Relaxed structures: Cmcm VB(010) on Pmna PdP2O6(010)

6 cells of VB(010) on 1 of PdP2O6(010), with [101] along [001]; the film is strained by −0.3% and −2.9% in the plane and +0.6% along its normal. The learned potential PET-MAD placed the film on the substrate, for up to three pairs of terminations. DFT then relaxed up to 6 Å on each side of the interface, with the rest of the substrate held and the rest of the film rigid, and the same atoms of each slab alone.

The interface (36 B, 60 O, 20 P, 10 Pd and 36 V atoms), relaxed in r2SCAN+rVV10:
162
Lattice="4.148 0 0 0 12.543 0 0 0 50.4" pbc="T T F"
O 3.577 1.114 7.003
O 1.051 3.144 7.138
O 2.644 5.205 7.076
P 0.037 2.129 7.852
P 2.053 4.141 7.883
O 3.125 3.135 8.518
O 0.863 1.599 9.06
O 1.225 4.637 9.105
Pd 0.08 0.106 10.012
Pd 2.007 6.159 10.005
O 2.776 7.687 11.142
O 3.44 11.132 11.15
O 3.34 1.437 11.247
O 2.895 4.84 11.263
O 1.035 9.409 11.546
O 1.038 3.137 11.578
P 2.069 8.413 12.241
P 0.002 10.401 12.244
P 4.144 2.166 12.283
P 2.08 4.105 12.286
O 3.108 9.408 12.936
O 3.111 3.134 13.017
O 0.767 1.421 13.321
O 1.307 4.851 13.321
O 1.307 7.692 13.321
O 0.767 11.122 13.321
Pd 0 0 14.498
Pd 2.074 6.271 14.498
O 3.381 1.421 15.675
O 2.841 4.851 15.675
O 2.841 7.692 15.675
O 3.381 11.122 15.675
O 1.037 3.136 16.022
O 1.037 9.407 16.022
P 0 2.156 16.726
P 2.074 4.116 16.726
P 2.074 8.427 16.726
P 0 10.387 16.726
O 3.111 3.136 17.429
O 3.111 9.407 17.429
O 0.767 1.421 17.777
O 1.307 4.851 17.777
O 1.307 7.692 17.777
O 0.767 11.122 17.777
Pd 0 0 18.954
Pd 2.074 6.271 18.954
O 3.381 1.421 20.131
O 2.841 4.851 20.131
O 2.841 7.692 20.131
O 3.381 11.122 20.131
O 1.037 3.136 20.479
O 1.037 9.407 20.479
P 0 2.156 21.182
P 2.074 4.116 21.182
P 2.074 8.427 21.182
P 0 10.387 21.182
O 3.111 3.136 21.885
O 3.111 9.407 21.885
O 0.767 1.421 22.233
O 1.307 4.851 22.233
O 1.307 7.692 22.233
O 0.767 11.122 22.233
Pd 0 0 23.41
Pd 2.074 6.271 23.41
O 3.397 1.401 24.624
O 2.826 4.875 24.629
O 2.837 7.683 24.587
O 3.374 11.137 24.588
O 1.039 3.136 24.936
O 1.029 9.409 24.882
P 2.054 8.432 25.623
P 0.005 10.384 25.626
P 0.011 2.158 25.663
P 2.066 4.114 25.667
O 3.103 9.408 26.328
O 3.114 3.136 26.364
O 1.277 7.725 26.686
O 0.777 11.088 26.695
O 0.758 1.473 26.766
O 1.318 4.792 26.772
Pd 4.057 0.032 27.894
Pd 2.131 6.248 27.905
O 2.875 7.737 29.128
O 3.271 11.106 29.119
O 0.997 9.421 29.465
P 2.037 8.418 30.128
P 4.105 10.427 30.125
O 3.07 9.424 30.955
O 1.303 7.618 31.163
O 0.688 11.229 31.161
V 0.991 3.152 33.132
V 1.021 7.346 33.062
V 0.962 11.501 33.061
V 3.067 1.058 33.168
V 3.065 5.245 33.168
V 3.066 9.424 33.168
B 0.992 1.052 33.789
B 3.065 3.152 33.781
B 0.992 5.252 33.789
B 3.084 7.334 33.799
B 0.992 9.424 33.818
B 3.047 11.513 33.799
B 2.017 0.012 34.779
B 4.104 2.11 34.772
B 2.027 4.194 34.772
B 4.114 6.291 34.779
B 2.03 8.372 34.776
B 4.101 10.476 34.776
V 4.096 0.021 35.479
V 2.03 2.105 35.474
V 4.101 4.199 35.474
V 2.036 6.283 35.48
V 4.104 8.382 35.481
V 2.028 10.466 35.481
V 2.029 0.017 37.131
V 4.103 2.105 37.128
V 2.029 4.199 37.128
V 4.103 6.287 37.131
V 2.03 8.379 37.131
V 4.101 10.468 37.13
B 4.103 0.017 37.819
B 2.029 2.107 37.819
B 4.103 4.198 37.819
B 2.029 6.288 37.819
B 4.103 8.379 37.819
B 2.029 10.469 37.819
B 3.065 1.061 38.819
B 0.991 3.151 38.819
B 3.065 5.242 38.819
B 0.991 7.332 38.819
B 3.065 9.423 38.819
B 0.991 11.514 38.819
V 0.992 1.061 39.505
V 3.066 3.152 39.505
V 0.992 5.242 39.505
V 3.066 7.333 39.505
V 0.992 9.423 39.505
V 3.066 11.514 39.505
V 3.066 1.063 41.132
V 0.992 3.154 41.132
V 3.066 5.244 41.132
V 0.992 7.335 41.132
V 3.066 9.425 41.132
V 0.992 11.516 41.132
B 0.992 1.064 41.838
B 3.066 3.154 41.838
B 0.992 5.245 41.838
B 3.066 7.335 41.838
B 0.992 9.426 41.838
B 3.066 11.516 41.838
B 2.03 0.02 42.835
B 4.104 2.11 42.835
B 2.03 4.201 42.835
B 4.104 6.291 42.835
B 2.03 8.382 42.835
B 4.104 10.472 42.835
V 4.103 0.018 43.438
V 2.029 2.109 43.438
V 4.103 4.199 43.438
V 2.029 6.29 43.438
V 4.103 8.38 43.438
V 2.029 10.471 43.438

The strained slab of Cmcm VB(010) alone (36 B and 36 V atoms), relaxed in r2SCAN+rVV10:
72
Lattice="4.148 0 0 0 12.543 0 0 0 24" pbc="T T F"
V 3.06 1.064 6.824
V 0.991 3.148 6.824
V 3.06 5.245 6.824
V 0.991 7.329 6.824
V 3.06 9.426 6.824
V 0.991 11.51 6.824
B 0.988 1.06 7.469
B 3.063 3.152 7.469
B 0.988 5.241 7.469
B 3.063 7.333 7.469
B 0.988 9.422 7.469
B 3.063 11.514 7.469
B 2.025 0.016 8.452
B 4.099 2.106 8.453
B 2.025 4.197 8.452
B 4.099 6.287 8.453
B 2.026 8.378 8.452
B 4.099 10.468 8.453
V 4.099 0.016 9.157
V 2.025 2.106 9.159
V 4.099 4.197 9.157
V 2.025 6.287 9.159
V 4.099 8.378 9.157
V 2.025 10.468 9.159
V 2.025 0.016 10.813
V 4.099 2.106 10.813
V 2.025 4.197 10.813
V 4.099 6.287 10.813
V 2.025 8.378 10.813
V 4.099 10.468 10.813
B 4.099 0.016 11.501
B 2.026 2.107 11.501
B 4.099 4.197 11.501
B 2.026 6.287 11.501
B 4.099 8.378 11.501
B 2.026 10.469 11.501
B 3.062 1.06 12.501
B 0.988 3.151 12.501
B 3.062 5.241 12.501
B 0.988 7.332 12.501
B 3.062 9.422 12.501
B 0.988 11.513 12.501
V 0.988 1.06 13.187
V 3.062 3.151 13.187
V 0.988 5.241 13.187
V 3.062 7.332 13.187
V 0.988 9.422 13.187
V 3.062 11.513 13.187
V 3.063 1.062 14.814
V 0.989 3.153 14.814
V 3.063 5.243 14.814
V 0.989 7.334 14.814
V 3.063 9.424 14.814
V 0.989 11.515 14.814
B 0.989 1.063 15.52
B 3.062 3.154 15.52
B 0.989 5.244 15.52
B 3.062 7.334 15.52
B 0.989 9.425 15.52
B 3.062 11.515 15.52
B 2.026 0.019 16.516
B 4.1 2.11 16.516
B 2.026 4.2 16.516
B 4.1 6.29 16.516
B 2.026 8.381 16.516
B 4.1 10.472 16.516
V 4.1 0.018 17.12
V 2.026 2.108 17.12
V 4.1 4.199 17.12
V 2.026 6.289 17.12
V 4.1 8.38 17.12
V 2.026 10.47 17.12

The interface (36 B, 60 O, 20 P, 10 Pd and 36 V atoms), relaxed in r2SCAN+rVV10:
162
Lattice="4.148 0 0 0 12.543 0 0 0 50.4" pbc="T T F"
O 3.577 1.114 6.845
O 2.644 5.205 6.918
O 1.051 3.144 6.98
P 0.037 2.129 7.695
P 2.053 4.141 7.726
O 3.125 3.135 8.361
O 0.863 1.599 8.902
O 1.225 4.637 8.947
Pd 2.007 6.159 9.848
Pd 0.08 0.106 9.854
O 2.776 7.687 10.985
O 3.44 11.132 10.992
O 3.34 1.437 11.089
O 2.895 4.84 11.106
O 1.038 3.137 11.421
O 1.035 9.409 11.388
P 4.144 2.166 12.125
P 2.08 4.105 12.128
P 2.069 8.413 12.083
P 0.002 10.401 12.086
O 3.108 9.408 12.778
O 3.111 3.134 12.86
O 0.767 1.421 13.163
O 1.307 4.851 13.163
O 1.307 7.692 13.163
O 0.767 11.122 13.163
Pd 0 0 14.34
Pd 2.074 6.271 14.34
O 3.381 1.421 15.517
O 2.841 4.851 15.517
O 2.841 7.692 15.517
O 3.381 11.122 15.517
O 1.037 3.136 15.865
O 1.037 9.407 15.865
P 0 2.156 16.568
P 2.074 4.116 16.568
P 2.074 8.427 16.568
P 0 10.387 16.568
O 3.111 3.136 17.272
O 3.111 9.407 17.272
O 0.767 1.421 17.619
O 1.307 4.851 17.619
O 1.307 7.692 17.619
O 0.767 11.122 17.619
Pd 0 0 18.796
Pd 2.074 6.271 18.796
O 3.381 1.421 19.973
O 2.841 4.851 19.973
O 2.841 7.692 19.973
O 3.381 11.122 19.973
O 1.037 3.136 20.321
O 1.037 9.407 20.321
P 0 2.156 21.024
P 2.074 4.116 21.024
P 2.074 8.427 21.024
P 0 10.387 21.024
O 3.111 3.136 21.728
O 3.111 9.407 21.728
O 0.767 1.421 22.075
O 1.307 4.851 22.075
O 1.307 7.692 22.075
O 0.767 11.122 22.075
Pd 0 0 23.252
Pd 2.074 6.271 23.252
O 2.842 7.69 24.419
O 3.366 11.132 24.42
O 3.391 1.405 24.454
O 2.833 4.872 24.461
O 1.028 9.412 24.721
O 1.039 3.137 24.767
P 0.01 2.158 25.493
P 2.067 4.114 25.498
P 2.056 8.434 25.456
P 4.146 10.386 25.46
O 3.113 3.135 26.197
O 3.1 9.409 26.167
O 1.265 7.714 26.502
O 0.782 11.102 26.515
O 0.762 1.464 26.585
O 1.313 4.8 26.593
Pd 4.095 0.013 27.721
Pd 2.072 6.272 27.737
O 2.802 7.71 28.949
O 3.304 11.147 28.932
O 0.975 9.429 29.272
P 2.009 8.438 29.978
P 4.088 10.425 29.972
O 3.046 9.436 30.708
O 1.254 7.635 30.992
O 0.69 11.234 30.985
V 1.029 7.363 32.939
V 0.908 11.511 32.934
B 0.942 1.084 33.013
B 3.042 3.165 33.036
B 0.994 5.247 33.013
B 3.109 7.338 33.078
B 0.969 9.437 33.141
B 2.977 11.536 33.076
V 3.019 1.065 33.516
V 0.968 3.165 33.529
V 3.065 5.265 33.517
V 3.043 9.437 33.556
V 0.959 1.075 35.217
V 3.042 3.166 35.24
V 0.977 5.256 35.218
V 3.046 7.343 35.218
V 0.968 9.437 35.238
V 3.038 11.531 35.217
B 3.035 1.071 35.866
B 0.968 3.165 35.871
B 3.048 5.26 35.866
B 0.97 7.349 35.914
B 3.042 9.437 35.87
B 0.966 11.525 35.914
B 4.077 0.026 36.903
B 2.001 2.115 36.899
B 4.083 4.216 36.899
B 2.007 6.306 36.903
B 4.078 8.389 36.907
B 2.006 10.485 36.906
V 2.007 0.03 37.604
V 4.08 2.119 37.589
V 2.003 4.212 37.589
V 4.077 6.301 37.604
V 2.007 8.395 37.6
V 4.077 10.479 37.6
V 4.079 0.03 39.229
V 2.005 2.12 39.229
V 4.079 4.211 39.229
V 2.005 6.301 39.229
V 4.079 8.392 39.229
V 2.005 10.482 39.229
B 2.006 0.031 39.918
B 4.08 2.121 39.918
B 2.006 4.211 39.918
B 4.08 6.302 39.918
B 2.006 8.392 39.918
B 4.08 10.483 39.918
B 0.968 1.076 40.941
B 3.042 3.167 40.941
B 0.968 5.257 40.941
B 3.042 7.348 40.941
B 0.968 9.438 40.941
B 3.042 11.529 40.941
V 3.042 1.076 41.584
V 0.968 3.167 41.584
V 3.042 5.257 41.584
V 0.968 7.348 41.584
V 3.042 9.438 41.584
V 0.968 11.529 41.584
V 0.969 1.074 43.329
V 3.043 3.164 43.329
V 0.969 5.255 43.329
V 3.043 7.345 43.329
V 0.969 9.436 43.329
V 3.043 11.526 43.329
B 3.044 1.075 43.704
B 0.97 3.166 43.704
B 3.044 5.256 43.704
B 0.97 7.347 43.704
B 3.044 9.438 43.704
B 0.97 11.528 43.704

The strained slab of Cmcm VB(010) alone (36 B and 36 V atoms), relaxed in r2SCAN+rVV10:
72
Lattice="4.148 0 0 0 12.543 0 0 0 24" pbc="T T F"
B 0.958 1.079 6.631
B 3.033 3.169 6.631
B 0.959 5.26 6.631
B 3.033 7.35 6.631
B 0.959 9.441 6.631
B 3.032 11.531 6.631
V 3.032 1.079 7.083
V 0.958 3.17 7.083
V 3.032 5.26 7.083
V 0.958 7.351 7.083
V 3.032 9.441 7.083
V 0.958 11.532 7.083
V 0.958 1.079 8.822
V 3.032 3.169 8.822
V 0.958 5.26 8.822
V 3.032 7.35 8.822
V 0.958 9.441 8.822
V 3.032 11.531 8.822
B 3.032 1.079 9.459
B 0.958 3.169 9.459
B 3.032 5.26 9.459
B 0.958 7.35 9.459
B 3.032 9.441 9.459
B 0.958 11.531 9.459
B 4.069 0.034 10.494
B 1.995 2.124 10.494
B 4.069 4.215 10.494
B 1.995 6.305 10.494
B 4.069 8.396 10.494
B 1.995 10.486 10.494
V 1.995 0.034 11.184
V 4.069 2.124 11.184
V 1.995 4.215 11.184
V 4.069 6.305 11.184
V 1.995 8.396 11.184
V 4.069 10.486 11.184
V 4.068 0.034 12.815
V 1.994 2.124 12.815
V 4.068 4.215 12.815
V 1.994 6.305 12.815
V 4.068 8.396 12.815
V 1.994 10.486 12.815
B 1.995 0.034 13.504
B 4.069 2.125 13.504
B 1.995 4.215 13.504
B 4.069 6.306 13.504
B 1.995 8.396 13.504
B 4.069 10.487 13.504
B 0.958 1.08 14.527
B 3.032 3.17 14.527
B 0.958 5.261 14.527
B 3.032 7.351 14.527
B 0.958 9.442 14.527
B 3.032 11.533 14.527
V 3.032 1.08 15.17
V 0.958 3.171 15.17
V 3.032 5.261 15.17
V 0.958 7.352 15.17
V 3.032 9.442 15.17
V 0.958 11.533 15.17
V 0.959 1.078 16.916
V 3.033 3.168 16.916
V 0.959 5.259 16.916
V 3.033 7.349 16.916
V 0.959 9.44 16.916
V 3.033 11.53 16.916
B 3.034 1.079 17.291
B 0.96 3.17 17.291
B 3.034 5.26 17.291
B 0.96 7.351 17.291
B 3.034 9.441 17.291
B 0.96 11.532 17.291
